Relaxed point defects in Ti3NbC2 (R-3m)

Each is one defect in a periodic cell, named by the atoms that it adds and removes. Nearby atoms may have rearranged, and its site needn't be the most stable one. Unless it was free, the lattice is the bulk crystal's, which may come from another functional.

P in place of one C atom (C23Nb12PTi36), relaxed in r2SCAN:
72
Lattice="3.0983 -1.7888 9.6994 3.0983 8.9442 -4.8497 -9.295 5.3665 0" pbc="T T T"
Ti -3.09 10.699 -3.704
Ti 1.382 7.957 -3.643
Nb 0.013 3.612 -1.197
Nb -3.091 8.963 -1.174
Ti -4.61 6.272 -1.134
Ti -1.543 6.279 -1.148
Ti 1.567 6.263 -1.141
Ti -6.172 8.982 -1.135
Ti -0.002 8.966 -1.141
Ti -4.639 11.628 -1.12
C -4.644 2.685 0.001
C -1.564 2.726 -0.009
P -9.291 5.368 0.003
C -6.149 5.374 0.01
C -3.08 5.394 0.001
C 0.007 5.39 -0.003
C 3.113 5.387 0.004
C -7.718 8.093 0.003
C -4.627 8.066 0.007
C -1.54 8.061 -0.001
C 1.56 8.063 -0.016
C -3.089 10.747 0.018
Ti -4.611 4.487 1.146
Ti -1.556 4.507 1.135
Ti 1.572 4.51 1.14
Ti -3.081 7.168 1.149
Ti 3.097 7.162 1.124
Ti -1.524 9.845 1.141
Ti -4.649 9.852 1.145
Nb -3.114 1.802 1.19
Ti 0 1.986 1.206
Ti -7.581 4.38 1.218
Nb -6.169 7.181 1.201
Nb 0.015 7.17 1.175
Nb 0.008 0 3.626
Ti -3.094 10.54 3.647
Ti -4.649 2.688 3.722
Ti -1.565 2.681 3.709
Ti 1.559 2.672 3.708
Nb 3.078 5.344 3.652
Ti -6.189 5.364 3.73
Nb -3.108 5.356 3.676
Ti -0.009 5.358 3.702
Ti -4.665 8.015 3.714
Ti -1.537 8.017 3.715
Ti 1.519 8.039 3.704
C -3.095 1.791 4.849
C -0.002 1.779 4.835
C -1.551 4.465 4.849
C 1.536 4.46 4.846
C -0.011 7.133 4.85
C 3.057 7.152 4.842
C 1.552 -0.892 4.852
C 3.092 1.773 4.854
C -4.652 4.463 4.868
C -3.098 7.136 4.857
C -4.668 9.798 4.852
C -1.529 9.799 4.858
Ti -1.542 0.894 5.979
Ti 1.546 0.898 5.974
Ti 3.08 3.545 5.99
Ti -3.088 3.559 5.991
Nb -0.002 3.564 6.025
Ti -1.547 6.246 5.998
Ti -4.657 6.261 5.995
Ti 1.518 6.255 5.985
Nb -6.197 3.582 6.077
Nb -3.103 8.914 6.051
Ti 1.393 -0.801 8.484
Nb -3.076 1.78 8.51
Ti -4.474 4.57 8.497
Ti -0.003 1.827 8.554
